Relaxed point defects in Ge2TeSe7Li8 (Pmn21)

Each is one defect in a periodic cell, named by the atoms that it adds and removes. Nearby atoms may have rearranged, and its site needn't be the most stable one. Unless it was free, the lattice is the bulk crystal's, which may come from another functional.

One Se vacancy (Ge8Li32Se27Te4, charge -2), relaxed in r2SCAN+rVV10:
71
Lattice="-8.2902 0 8.1345 -8.2902 0 -8.1345 0 -12.311 0" pbc="T T T"
Li -10.078 -10.7 -6.34
Se -8.339 -6.365 -6.213
Li -10.538 -7.728 -5.867
Te -8.228 -0.423 -5.939
Li -6.175 -7.778 -5.841
Se -10.44 -3.42 -4.164
Se -6.102 -3.354 -4.205
Se -6.613 -9.555 -4.117
Se -9.895 -9.483 -4.128
Li -6.115 -0.93 -3.327
Li -6.154 -7.681 -2.456
Li -10.468 -7.742 -2.401
Li -10.46 -1.6 -2.278
Se -12.496 -6.057 -2.242
Te -12.449 -12.01 -2.076
Se -4.233 -5.906 -2.081
Li -14.288 -1.689 -2.138
Se -8.326 -6.258 -2.046
Se -8.216 -0.473 -2.016
Te -4.161 -11.968 -1.87
Li -9.904 -10.831 -1.93
Li -1.925 -4.659 -1.871
Li -6.526 -4.439 -1.911
Li -6.652 -10.738 -1.812
Li -10.315 -4.663 -1.827
Ge -7.965 -2.141 -0.168
Se -14.614 -8.924 -0.107
Se -10.227 -8.928 -0.075
Se -2.008 -8.944 -0.08
Se -6.265 -8.801 -0.104
Ge -8.284 -7.576 -0.07
Se -14.625 -3.048 -0.085
Se -10.371 -2.887 -0.092
Se -2.102 -2.873 -0.068
Ge -0.029 -1.709 -0.019
Li -6.383 -10.717 1.628
Li -10.296 -4.665 1.642
Li -1.903 -4.652 1.709
Li -6.486 -4.49 1.73
Li -10.05 -10.83 1.782
Li -14.596 -10.747 1.762
Li -14.711 -4.736 1.775
Se -4.071 -11.802 1.929
Se -8.314 -6.253 1.902
Se -4.215 -5.915 1.945
Li -13.939 -1.644 1.934
Te -8.099 -0.525 1.987
Se -12.372 -11.972 2.072
Se -12.474 -6.076 2.095
Li -10.625 -1.56 2.099
Li -2.553 -1.528 2.194
Li -10.44 -7.761 2.289
Li -6.15 -7.675 2.276
Li -5.672 -0.832 3.273
Ge -4.096 -10.329 3.939
Se -6.636 -9.53 3.926
Se -9.92 -9.541 4.002
Ge -12.436 -4.69 4.025
Ge -4.147 -4.676 3.965
Se -10.436 -3.435 3.961
Se -6.094 -3.321 3.956
Ge -12.394 -10.432 4.056
Li -10.56 -7.761 5.723
Li -6.177 -7.776 5.669
Li -10.601 -1.594 5.768
Se -8.357 -6.371 6.066
Se -8.271 -0.469 6.083
Li -9.954 -10.784 6.219
Li -6.622 -10.762 6.168
Li -6.445 -4.721 6.153
Ge -8.323 -7.653 8.064

One Te vacancy (Ge8Li32Se28Te3, charge +2), loosely relaxed in r2SCAN+rVV10:
71
Lattice="-8.2902 0 8.1345 -8.2902 0 -8.1345 0 -12.311 0" pbc="T T T"
Li -10.073 -4.702 -6.35
Li -6.511 -4.699 -6.344
Se -8.291 -6.468 -6.149
Se -10.377 -9.492 -4.174
Se -6.203 -9.494 -4.172
Ge -12.405 -10.712 -4.054
Ge -4.173 -10.711 -4.056
Se -10.362 -3.403 -4.132
Se -6.217 -3.405 -4.124
Li -10.575 -7.665 -2.368
Li -6.001 -7.667 -2.367
Li -10.508 -1.623 -2.293
Li -6.07 -1.625 -2.287
Se -8.287 -6.419 -2.086
Se -12.415 -5.884 -2.132
Se -4.159 -5.886 -2.132
Se -8.288 -0.348 -2.106
Li -9.92 -10.696 -1.876
Li -6.657 -10.696 -1.874
Te -12.402 -11.975 -1.799
Te -4.176 -11.978 -1.793
Li -10.105 -4.664 -1.839
Li -6.468 -4.666 -1.83
Se -14.58 -8.895 -0.14
Se -10.31 -8.892 -0.118
Se -6.268 -8.892 -0.116
Se -1.997 -8.897 -0.141
Ge -8.289 -7.653 -0.058
Se -2.032 -2.82 -0.051
Se -10.297 -2.855 -0.049
Se -6.281 -2.855 -0.041
Se -14.561 -2.814 -0.041
Ge -8.29 -1.578 -0.045
Li -10.274 -10.671 1.665
Li -6.309 -10.671 1.667
Li -14.424 -10.535 1.684
Li -2.156 -10.536 1.684
Li -10.089 -4.656 1.738
Li -6.496 -4.655 1.746
Se -12.461 -5.831 1.933
Se -4.123 -5.83 1.934
Se -8.292 -6.458 1.996
Se -12.486 -12.043 2.068
Se -4.097 -12.041 2.068
Te -8.293 -0.194 2.112
Li -14.254 -7.641 2.189
Li -10.624 -7.65 2.152
Li -5.959 -7.649 2.155
Li -2.329 -7.641 2.186
Li -10.665 -1.576 2.166
Li -5.919 -1.574 2.174
Li -13.888 -1.742 2.302
Li -2.703 -1.747 2.291
Se -10.45 -9.478 3.958
Se -6.129 -9.478 3.96
Ge -12.473 -4.651 3.987
Ge -4.106 -4.649 3.988
Se -10.471 -3.37 3.98
Se -6.109 -3.369 3.987
Li -10.606 -7.656 5.737
Li -5.968 -7.655 5.738
Li -10.717 -1.594 5.701
Li -5.86 -1.596 5.712
Se -8.289 -0.417 5.888
Se -8.287 -6.386 6.046
Li -10.036 -10.672 6.192
Li -6.542 -10.671 6.195
Li -10.178 -4.707 6.17
Li -6.395 -4.705 6.181
Ge -8.29 -1.919 7.592
Ge -8.289 -7.63 8.062

One Te vacancy (Ge8Li32Se28Te3, charge -2), loosely relaxed in r2SCAN+rVV10:
71
Lattice="-8.2902 0 8.1345 -8.2902 0 -8.1345 0 -12.311 0" pbc="T T T"
Ge -8.294 -1.313 -7.835
Se -8.292 -6.345 -6.207
Li -10.459 -7.735 -5.88
Li -6.125 -7.733 -5.878
Se -9.864 -9.573 -4.22
Se -6.714 -9.573 -4.219
Ge -12.394 -10.436 -4.098
Ge -4.186 -10.437 -4.098
Se -10.423 -3.414 -4.144
Se -6.153 -3.415 -4.139
Li -10.442 -7.76 -2.51
Li -6.134 -7.761 -2.508
Li -10.631 -1.587 -2.312
Li -5.946 -1.588 -2.309
Se -12.421 -6.022 -2.191
Se -4.155 -6.023 -2.191
Se -8.288 -6.325 -2.083
Se -8.289 -0.455 -2.148
Li -9.931 -10.768 -1.956
Li -6.648 -10.767 -1.954
Li -10.194 -4.673 -1.866
Li -6.381 -4.675 -1.861
Te -12.434 -11.913 -1.845
Te -4.145 -11.912 -1.844
Li -14.677 -4.601 -1.816
Li -1.9 -4.6 -1.82
Se -10.281 -8.893 -0.159
Se -6.299 -8.893 -0.158
Se -14.603 -8.901 -0.136
Se -1.976 -8.903 -0.138
Ge -8.29 -7.616 -0.094
Se -10.331 -2.885 -0.068
Se -6.248 -2.884 -0.065
Ge -8.289 -1.654 -0.084
Se -14.6 -2.826 -0.018
Se -1.987 -2.827 -0.024
Li -14.605 -10.685 1.681
Li -10.311 -10.711 1.677
Li -6.269 -10.711 1.679
Li -1.971 -10.689 1.681
Li -14.722 -4.635 1.684
Li -10.177 -4.646 1.743
Li -6.406 -4.645 1.747
Li -1.862 -4.636 1.679
Se -8.292 -6.341 1.908
Se -12.452 -5.984 1.99
Se -4.132 -5.984 1.99
Se -12.518 -11.999 2.067
Se -4.062 -11.997 2.066
Li -13.983 -1.703 2.124
Li -2.597 -1.702 2.12
Te -8.29 -0.26 2.065
Li -10.49 -7.718 2.218
Li -6.094 -7.717 2.22
Li -10.765 -1.534 2.18
Li -5.814 -1.533 2.184
Se -10.038 -9.511 3.917
Se -6.543 -9.511 3.919
Ge -12.446 -4.703 3.984
Ge -4.131 -4.701 3.984
Se -10.486 -3.379 3.994
Se -6.092 -3.379 3.997
Li -10.458 -7.72 5.651
Li -6.119 -7.72 5.652
Li -10.511 -1.548 5.92
Li -6.069 -1.548 5.925
Li -9.925 -10.739 6.136
Li -6.654 -10.739 6.138
Se -8.288 -6.305 6.071
Se -8.29 -0.352 6.142
Ge -8.29 -7.601 8.054

One Te vacancy (Ge8Li32Se28Te3, charge -1, atomic moments summing to 0.6 μB), loosely relaxed in r2SCAN+rVV10:
71
Lattice="-8.2902 0 8.1345 -8.2902 0 -8.1345 0 -12.311 0" pbc="T T T"
Ge -8.293 -1.256 -7.847
Se -8.291 -6.409 -6.189
Se -10.188 -9.546 -4.219
Se -6.391 -9.546 -4.218
Ge -12.369 -10.7 -4.088
Ge -4.211 -10.7 -4.087
Se -10.395 -3.407 -4.137
Se -6.184 -3.407 -4.133
Li -10.523 -7.709 -2.461
Li -6.054 -7.71 -2.459
Li -10.585 -1.627 -2.301
Li -5.993 -1.628 -2.298
Se -12.419 -5.945 -2.157
Se -4.158 -5.945 -2.157
Se -8.289 -6.371 -2.098
Se -8.289 -0.416 -2.137
Li -9.94 -10.756 -1.929
Li -6.638 -10.756 -1.928
Li -10.159 -4.665 -1.858
Li -6.418 -4.666 -1.854
Te -12.424 -11.995 -1.8
Te -4.154 -11.995 -1.8
Li -14.705 -4.59 -1.813
Li -1.872 -4.59 -1.816
Se -10.293 -8.904 -0.16
Se -6.286 -8.904 -0.159
Se -14.592 -8.909 -0.144
Se -1.987 -8.911 -0.145
Ge -8.29 -7.643 -0.097
Se -10.305 -2.878 -0.053
Se -6.274 -2.878 -0.05
Ge -8.29 -1.622 -0.068
Se -14.634 -2.805 -0.02
Se -1.95 -2.806 -0.024
Li -14.616 -10.698 1.636
Li -1.963 -10.7 1.635
Li -10.319 -10.701 1.661
Li -6.262 -10.701 1.663
Li -14.768 -4.625 1.687
Li -1.815 -4.626 1.683
Li -10.133 -4.642 1.762
Li -6.449 -4.641 1.765
Se -8.291 -6.412 1.933
Se -12.526 -12.056 2.001
Se -4.054 -12.056 2.001
Se -12.454 -5.897 1.965
Se -4.128 -5.897 1.966
Li -10.584 -7.675 2.149
Li -14.011 -1.744 2.13
Li -2.569 -1.743 2.126
Te -8.291 -0.222 2.089
Li -14.322 -7.694 2.193
Li -5.998 -7.675 2.151
Li -2.26 -7.695 2.191
Li -10.737 -1.569 2.183
Li -5.844 -1.568 2.186
Se -10.385 -9.462 3.916
Se -6.195 -9.462 3.917
Ge -12.456 -4.659 3.991
Ge -4.124 -4.659 3.991
Se -10.474 -3.366 4.002
Se -6.106 -3.366 4.004
Li -10.541 -7.668 5.702
Li -6.036 -7.668 5.703
Li -10.46 -1.572 5.911
Li -6.119 -1.572 5.915
Se -8.289 -6.348 6.048
Li -9.953 -10.716 6.135
Li -6.626 -10.716 6.136
Se -8.29 -0.292 6.112
Ge -8.29 -7.619 8.046

One Ge vacancy (Ge7Li32Se28Te4, charge -4), loosely relaxed in r2SCAN+rVV10:
71
Lattice="-8.2902 0 8.1345 -8.2902 0 -8.1345 0 -12.311 0" pbc="T T T"
Ge -8.29 -1.493 -8.085
Li -10.121 -10.787 -6.318
Li -6.458 -10.786 -6.318
Se -8.288 -6.417 -6.221
Te -8.29 -0.437 -5.654
Se -10.443 -9.37 -4.175
Se -6.135 -9.366 -4.177
Se -10.466 -3.434 -4.137
Se -6.108 -3.43 -4.139
Se -8.287 -0.132 -2.442
Li -10.56 -7.641 -2.34
Li -6.018 -7.637 -2.341
Se -8.29 -6.33 -2.068
Se -12.475 -6.007 -2.149
Se -4.104 -6.004 -2.15
Te -12.42 -12.027 -1.981
Te -4.155 -12.019 -1.978
Li -9.921 -10.744 -1.982
Li -6.656 -10.741 -1.985
Li -10.182 -1.608 -1.972
Li -6.388 -1.603 -1.971
Li -14.671 -4.604 -1.853
Li -1.907 -4.6 -1.852
Li -10.29 -4.56 -1.732
Li -6.292 -4.557 -1.738
Se -14.62 -9.024 -0.11
Se -1.955 -9.023 -0.109
Se -10.27 -8.923 -0.111
Se -6.306 -8.921 -0.112
Ge -8.289 -7.624 -0.085
Se -10.877 -2.938 -0.078
Se -5.705 -2.94 -0.079
Se -14.572 -2.803 -0.069
Se -2.012 -2.8 -0.067
Li -10.203 -4.534 1.568
Li -6.367 -4.542 1.565
Li -10.058 -10.766 1.744
Li -6.519 -10.767 1.74
Li -14.691 -4.594 1.705
Li -1.887 -4.595 1.704
Se -12.421 -11.883 1.937
Se -4.156 -11.886 1.937
Se -8.288 -6.359 1.916
Li -10.468 -1.58 1.87
Li -6.11 -1.583 1.87
Se -12.466 -5.983 1.978
Se -4.109 -5.988 1.981
Li -14.291 -7.685 2.124
Li -2.282 -7.687 2.127
Li -10.567 -7.633 2.136
Li -6.01 -7.636 2.137
Li -13.977 -1.636 2.172
Li -2.599 -1.636 2.178
Te -8.288 -0.235 2.503
Ge -12.427 -10.67 3.983
Ge -4.15 -10.676 3.984
Se -10.443 -9.353 3.965
Se -6.134 -9.358 3.965
Ge -12.425 -4.714 3.988
Ge -4.151 -4.716 3.99
Se -10.43 -3.458 3.951
Se -6.147 -3.462 3.95
Li -10.566 -7.692 5.814
Li -6.014 -7.694 5.811
Li -10.513 -1.644 5.755
Li -6.068 -1.647 5.754
Se -8.29 -0.387 6.007
Li -9.952 -10.791 6.083
Li -6.622 -10.796 6.085
Se -8.289 -6.402 6.072
Ge -8.287 -7.696 8.055

One Ge vacancy (Ge7Li32Se28Te4, charge -3, atomic moments summing to 0.6 μB), loosely relaxed in r2SCAN+rVV10:
71
Lattice="-8.2902 0 8.1345 -8.2902 0 -8.1345 0 -12.311 0" pbc="T T T"
Ge -8.289 -1.466 -8.119
Se -8.289 -6.428 -6.214
Te -8.29 -0.383 -5.687
Se -10.48 -9.352 -4.178
Se -6.097 -9.35 -4.18
Se -10.45 -3.426 -4.13
Se -6.125 -3.423 -4.13
Se -8.288 -0.142 -2.611
Li -10.562 -7.637 -2.322
Li -6.016 -7.635 -2.322
Se -8.289 -6.352 -2.057
Se -12.456 -5.974 -2.114
Se -4.123 -5.972 -2.113
Li -10.213 -1.597 -2.083
Li -6.362 -1.595 -2.084
Te -12.407 -12.026 -1.961
Te -4.168 -12.025 -1.96
Li -9.905 -10.742 -2.035
Li -6.671 -10.741 -2.037
Li -10.232 -4.531 -1.701
Li -6.349 -4.529 -1.703
Se -14.602 -8.997 -0.113
Se -10.271 -8.959 -0.122
Se -6.308 -8.959 -0.122
Se -1.975 -8.997 -0.113
Ge -8.29 -7.663 -0.084
Se -14.573 -2.809 -0.074
Se -2.007 -2.808 -0.073
Se -10.64 -2.826 -0.029
Se -5.94 -2.826 -0.03
Li -10.148 -4.534 1.595
Li -6.427 -4.536 1.593
Li -10.086 -10.796 1.706
Li -6.489 -10.796 1.705
Li -14.712 -4.604 1.717
Li -1.865 -4.605 1.717
Li -14.717 -10.742 1.805
Li -1.86 -10.742 1.805
Se -8.288 -6.405 1.921
Se -12.428 -11.917 1.963
Se -4.148 -11.918 1.965
Se -12.446 -5.945 1.977
Se -4.131 -5.947 1.978
Li -14.269 -7.663 2.117
Li -10.574 -7.659 2.128
Li -6.003 -7.661 2.128
Li -2.307 -7.665 2.117
Li -10.683 -1.627 2.054
Li -5.894 -1.629 2.054
Li -14.037 -1.625 2.185
Li -2.54 -1.627 2.188
Te -8.288 -0.424 2.261
Se -10.387 -9.424 3.948
Se -6.187 -9.425 3.948
Ge -12.413 -10.678 3.995
Ge -4.161 -10.681 3.997
Ge -12.435 -4.704 4.009
Ge -4.141 -4.705 4.009
Se -10.431 -3.457 3.98
Se -6.146 -3.46 3.979
Li -10.582 -7.694 5.782
Li -5.997 -7.695 5.782
Li -10.527 -1.642 5.774
Li -6.051 -1.643 5.773
Se -8.289 -0.35 5.973
Li -9.972 -10.77 6.135
Li -6.604 -10.771 6.136
Se -8.289 -6.418 6.054
Li -10.174 -4.625 6.283
Li -6.404 -4.626 6.282
Ge -8.288 -7.696 8.05

One interstitial Se atom (Ge8Li32Se29Te4, charge -2), loosely relaxed in r2SCAN+rVV10:
73
Lattice="-8.2902 0 8.1345 -8.2902 0 -8.1345 0 -12.311 0" pbc="T T T"
Se -8.281 -6.554 -6.177
Li -6.465 -4.713 -6.248
Te -8.41 -0.191 -5.998
Li -9.333 -4.196 -5.871
Li -6.084 -1.847 -5.63
Se -10.586 -9.403 -4.176
Se -6.174 -9.44 -4.151
Se -7.432 -3.745 -4.177
Se -10.894 -3.144 -4.189
Se -4.293 -2.398 -3.888
Li -6.465 -1.905 -2.653
Li -9.346 -4.24 -2.488
Li -5.942 -7.71 -2.319
Li -10.662 -7.56 -2.326
Li -10.659 -1.572 -2.259
Se -8.253 -6.552 -2.118
Se -12.543 -5.863 -2.134
Se -4.126 -5.888 -2.138
Li -6.409 -4.714 -2.108
Li -10.1 -10.692 -1.953
Se -8.418 -0.288 -2.034
Te -12.557 -12 -1.877
Li -6.654 -10.756 -1.948
Te -4.206 -11.911 -1.819
Li -1.788 -4.814 -1.7
Se -10.3 -2.959 -0.168
Se -14.558 -9.001 -0.086
Se -10.386 -8.963 -0.136
Se -6.325 -9.047 -0.108
Se -2.048 -8.987 -0.125
Ge -8.326 -7.783 -0.114
Se -6.351 -2.86 -0.144
Se -1.961 -2.952 -0.006
Se -14.592 -2.857 -0.002
Ge -8.365 -1.607 -0.031
Ge -0.028 -1.595 -0.025
Li -10.071 -4.78 1.542
Li -10.319 -10.725 1.683
Li -6.542 -10.732 1.743
Li -2.084 -10.668 1.713
Li -6.596 -4.685 1.654
Li -14.707 -10.696 1.753
Se -12.528 -11.932 1.937
Se -8.344 -6.557 1.889
Se -4.291 -5.875 1.947
Se -4.302 -11.955 1.974
Se -12.445 -5.811 1.975
Li -2.596 -1.528 2.032
Li -10.675 -7.683 2.133
Li -6.034 -7.702 2.149
Li -2.391 -7.563 2.094
Li -14.248 -7.664 2.186
Li -5.943 -1.652 2.177
Te -8.432 -0.341 2.21
Li -10.93 -1.795 2.335
Se -10.46 -9.468 3.947
Ge -12.474 -10.752 4.016
Ge -4.277 -10.715 4.019
Se -6.293 -9.468 3.993
Ge -4.371 -4.666 3.973
Ge -11.947 -4.637 4.007
Se -9.66 -4.073 3.98
Se -6.386 -3.442 3.969
Li -10.496 -1.899 5.622
Li -10.631 -7.709 5.781
Li -5.993 -7.691 5.812
Li -6.131 -1.683 5.798
Se -8.355 -0.387 6.043
Se -8.311 -6.544 6.09
Li -10.047 -10.759 6.197
Li -6.72 -10.739 6.245
Li -6.555 -4.68 6.296
Ge -8.297 -7.782 8.09

One interstitial Se atom (Ge8Li32Se29Te4, charge -1, atomic moments summing to 0.7 μB), loosely relaxed in r2SCAN+rVV10:
73
Lattice="-8.2902 0 8.1345 -8.2902 0 -8.1345 0 -12.311 0" pbc="T T T"
Se -8.249 -6.536 -6.175
Li -6.416 -4.682 -6.224
Li -9.419 -4.267 -6.13
Te -8.453 -0.15 -6.052
Li -6.112 -1.672 -5.854
Se -10.587 -9.418 -4.174
Se -10.671 -3.25 -4.175
Ge -4.206 -10.784 -4.118
Se -6.191 -9.469 -4.148
Se -7.386 -3.584 -4.143
Se -4.556 -2.648 -4.071
Li -6.387 -1.728 -2.466
Li -5.921 -7.737 -2.321
Li -10.625 -7.576 -2.337
Li -10.65 -1.571 -2.294
Li -9.451 -4.314 -2.201
Se -8.219 -6.537 -2.098
Se -12.478 -5.861 -2.121
Se -4.084 -5.932 -2.136
Li -6.382 -4.681 -2.065
Se -8.441 -0.262 -1.997
Te -12.573 -12.012 -1.875
Li -10.123 -10.68 -1.943
Li -6.671 -10.744 -1.917
Te -4.239 -12.008 -1.841
Li -1.759 -4.778 -1.703
Se -14.559 -8.989 -0.108
Se -6.291 -9.028 -0.089
Se -10.347 -8.943 -0.127
Se -2.033 -8.946 -0.126
Ge -8.289 -7.768 -0.085
Se -10.356 -2.93 -0.138
Se -6.393 -2.863 -0.115
Ge -0.11 -1.575 -0.064
Se -14.69 -2.872 -0.019
Se -2.067 -2.91 -0.036
Ge -8.403 -1.592 -0.006
Li -10.043 -4.774 1.534
Li -14.712 -10.693 1.723
Li -10.33 -10.749 1.661
Li -2.138 -10.647 1.697
Li -6.534 -4.684 1.699
Li -6.553 -10.728 1.757
Se -12.541 -11.974 1.942
Se -8.305 -6.538 1.923
Se -4.22 -5.864 1.944
Se -4.316 -11.973 1.996
Se -12.396 -5.905 1.964
Li -2.355 -7.572 2.117
Li -2.596 -1.536 2.102
Li -14.24 -7.712 2.175
Li -10.604 -7.74 2.151
Li -5.976 -7.691 2.167
Li -5.969 -1.632 2.179
Te -8.449 -0.342 2.235
Li -10.955 -1.822 2.297
Ge -4.292 -10.71 4.028
Se -10.467 -9.531 3.961
Se -6.3 -9.453 3.995
Ge -11.919 -4.78 3.987
Ge -4.26 -4.668 3.979
Se -9.733 -3.88 3.973
Se -6.276 -3.43 3.975
Li -10.665 -1.848 5.639
Li -10.575 -7.739 5.766
Li -5.951 -7.679 5.799
Li -6.16 -1.67 5.811
Se -8.406 -0.408 5.995
Se -8.281 -6.512 6.065
Li -10.079 -10.785 6.232
Li -6.758 -10.746 6.224
Li -6.493 -4.683 6.272
Ge -8.279 -7.75 8.071

One interstitial Te atom (Ge8Li32Se28Te5, charge -2), loosely relaxed in r2SCAN+rVV10:
73
Lattice="-8.2902 0 8.1345 -8.2902 0 -8.1345 0 -12.311 0" pbc="T T T"
Se -8.25 -6.556 -6.141
Te -8.279 -0.39 -5.951
Se -10.303 -9.396 -4.161
Se -10.327 -3.421 -4.245
Ge -12.365 -10.61 -4.071
Se -6.177 -9.325 -4.123
Se -6.163 -3.451 -4.121
Li -10.434 -7.663 -2.368
Li -10.395 -1.618 -2.382
Li -14.172 -7.691 -2.263
Li -5.885 -7.618 -2.293
Li -5.943 -1.596 -2.346
Se -12.292 -5.963 -2.202
Se -8.176 -6.374 -2.059
Se -4.035 -5.863 -2.094
Se -8.17 -0.309 -2.085
Te -12.407 -12.073 -1.952
Te -4.106 -11.885 -1.924
Li -9.934 -10.747 -1.933
Li -6.577 -10.657 -1.919
Li -10.063 -4.638 -1.947
Li -6.319 -4.615 -1.811
Li -14.452 -4.512 -1.699
Se -10.127 -2.846 -0.16
Se -14.516 -9.012 -0.065
Se -1.949 -8.993 -0.097
Se -10.213 -8.911 -0.098
Se -6.234 -8.908 -0.052
Se -6.013 -2.809 -0.067
Ge -8.091 -1.637 -0.057
Ge -8.22 -7.629 -0.05
Se -2.819 -2.224 -0.042
Ge -0.509 -1.628 -0.041
Te -13.289 -2.535 0.064
Li -1.757 -4.451 1.406
Li -14.717 -4.476 1.549
Li -10.151 -4.614 1.669
Li -6.355 -4.595 1.704
Li -14.715 -10.701 1.79
Li -10.173 -10.698 1.768
Li -6.388 -10.669 1.821
Li -1.841 -10.71 1.764
Se -8.236 -6.351 1.944
Se -4.072 -5.885 1.899
Li -11.004 -1.648 1.902
Se -4.123 -11.84 2.022
Se -12.394 -5.956 2.008
Se -12.458 -11.833 2.066
Li -14.256 -7.661 2.147
Li -2.247 -7.662 2.14
Li -10.511 -7.634 2.181
Li -5.933 -7.618 2.215
Li -5.732 -1.534 2.2
Te -8.264 -0.329 2.179
Li -14.069 -1.497 2.381
Li -2.548 -1.456 2.351
Ge -4.042 -4.678 3.94
Se -10.474 -3.32 3.899
Ge -12.427 -10.548 4.044
Se -10.361 -9.359 3.992
Se -6.119 -9.368 4.034
Ge -12.418 -4.663 3.991
Se -6.041 -3.406 3.983
Li -10.584 -1.494 5.654
Li -10.512 -7.655 5.836
Li -6.084 -1.628 5.855
Se -8.185 -6.62 5.972
Se -8.299 -0.382 6.081
Li -6.571 -10.768 6.23
Li -9.897 -10.707 6.174
Li -10.035 -4.488 6.289
Se -8.151 -3.862 7.846
Ge -8.228 -7.729 8.066

One interstitial Te atom (Ge8Li32Se28Te5, charge -1, atomic moments summing to 0.6 μB), loosely relaxed in r2SCAN+rVV10:
73
Lattice="-8.2902 0 8.1345 -8.2902 0 -8.1345 0 -12.311 0" pbc="T T T"
Se -8.266 -6.526 -6.142
Te -8.303 -0.338 -5.942
Se -10.35 -9.413 -4.185
Se -10.321 -3.415 -4.231
Se -6.173 -9.379 -4.113
Se -6.093 -3.414 -4.106
Li -10.423 -7.658 -2.397
Li -10.421 -1.603 -2.408
Li -14.173 -7.707 -2.289
Li -5.862 -7.612 -2.301
Se -12.301 -5.986 -2.256
Li -5.996 -1.58 -2.322
Se -8.177 -6.355 -2.069
Se -8.216 -0.288 -2.069
Te -12.407 -12.029 -1.986
Se -4.022 -5.837 -2.029
Te -4.113 -11.926 -1.908
Li -9.945 -10.715 -1.933
Li -6.582 -10.664 -1.884
Li -14.542 -4.665 -1.915
Li -10.095 -4.636 -1.923
Li -6.316 -4.605 -1.81
Se -16.188 -3.686 -0.155
Se -14.518 -8.979 -0.066
Se -1.952 -8.953 -0.118
Se -10.218 -8.889 -0.117
Se -6.224 -8.89 -0.063
Ge -8.216 -7.618 -0.064
Se -10.296 -2.808 -0.118
Se -6.116 -2.785 -0.058
Se -2.729 -2.417 -0.074
Te -13.32 -2.748 -0.017
Ge -8.192 -1.597 -0.038
Ge -0.509 -1.535 -0.033
Li -1.676 -4.467 1.485
Li -10.185 -10.667 1.732
Li -1.873 -10.678 1.727
Li -10.168 -4.633 1.678
Li -6.378 -4.596 1.692
Li -14.697 -10.691 1.777
Li -6.396 -10.652 1.771
Li -14.672 -4.633 1.752
Se -8.243 -6.351 1.937
Se -4.075 -5.856 1.86
Se -12.441 -11.881 2.034
Se -4.139 -11.866 1.973
Li -2.282 -7.647 2.132
Se -12.387 -5.987 2.087
Li -10.811 -1.575 2.114
Li -14.264 -7.682 2.186
Li -10.496 -7.646 2.178
Li -5.927 -7.601 2.203
Li -5.784 -1.529 2.189
Te -8.28 -0.278 2.194
Li -14.064 -1.523 2.309
Li -2.568 -1.502 2.318
Ge -4.036 -4.676 3.907
Se -10.385 -3.373 3.946
Ge -12.427 -10.604 4.036
Ge -4.104 -10.63 4.008
Se -10.386 -9.384 3.982
Se -6.13 -9.387 4.006
Se -6.036 -3.397 3.954
Ge -12.365 -4.667 4.052
Li -10.582 -1.523 5.645
Li -10.525 -7.63 5.806
Li -6.073 -1.631 5.824
Se -8.191 -6.552 5.985
Se -8.308 -0.347 6.081
Li -9.925 -10.681 6.17
Li -6.575 -10.733 6.235
Li -9.922 -4.482 6.35
Ge -8.229 -7.7 8.064

One interstitial Ge atom (Ge9Li32Se28Te4, charge +4), loosely relaxed in r2SCAN+rVV10:
73
Lattice="-8.2902 0 8.1345 -8.2902 0 -8.1345 0 -12.311 0" pbc="T T T"
Ge -8.286 -7.847 -8.121
Ge -8.289 -1.531 -8.12
Li -10.13 -10.702 -6.273
Li -6.446 -10.701 -6.273
Se -8.287 -6.417 -6.06
Te -8.288 -0.322 -5.827
Se -10.504 -3.428 -4.201
Se -6.07 -3.427 -4.201
Se -10.249 -9.172 -4.121
Se -6.321 -9.169 -4.121
Ge -8.286 -7.917 -4.131
Li -10.433 -1.647 -2.427
Li -6.145 -1.648 -2.427
Li -10.934 -7.667 -2.187
Li -5.639 -7.666 -2.187
Li -14.3 -7.629 -2.234
Li -2.276 -7.628 -2.232
Se -8.286 -6.414 -2.2
Se -12.529 -5.822 -2.091
Se -4.046 -5.819 -2.089
Se -8.288 -0.296 -2.088
Li -9.942 -10.729 -1.997
Li -6.63 -10.73 -2
Te -12.423 -12.067 -1.887
Te -4.154 -12.07 -1.884
Li -10.301 -4.572 -1.928
Li -6.275 -4.571 -1.929
Se -10.317 -9.01 -0.155
Se -6.256 -9.011 -0.157
Ge -8.286 -7.85 -0.13
Se -14.551 -2.761 -0.085
Se -10.311 -2.792 -0.124
Se -6.268 -2.792 -0.124
Se -2.028 -2.759 -0.086
Se -14.544 -9.007 -0.015
Se -2.029 -9.007 -0.014
Ge -8.29 -1.555 -0.047
Li -10.081 -4.597 1.633
Li -6.492 -4.598 1.633
Li -10.094 -10.717 1.655
Li -6.485 -10.718 1.652
Se -8.286 -6.441 1.733
Li -14.561 -4.567 1.677
Li -2.014 -4.566 1.676
Se -12.42 -11.933 1.927
Se -4.158 -11.933 1.927
Se -12.337 -5.838 1.911
Se -4.236 -5.84 1.911
Li -13.955 -7.662 2.053
Li -2.615 -7.661 2.055
Li -10.569 -7.637 2.079
Li -6.004 -7.638 2.079
Li -10.721 -1.672 2.162
Li -5.857 -1.671 2.161
Li -14.115 -1.612 2.186
Li -2.462 -1.611 2.187
Te -8.289 -0.316 2.231
Se -10.309 -3.44 3.94
Se -6.265 -3.439 3.939
Ge -11.964 -11.07 4.013
Ge -4.621 -11.072 4.012
Se -10.355 -9.441 3.989
Se -6.229 -9.443 3.989
Ge -12.332 -4.648 3.974
Ge -4.243 -4.648 3.973
Li -10.4 -1.666 5.725
Li -6.176 -1.667 5.726
Se -8.288 -0.278 6.105
Li -9.933 -10.73 6.322
Li -6.644 -10.73 6.324
Se -8.288 -6.417 6.297
Li -10.097 -4.574 6.286
Li -6.478 -4.576 6.285
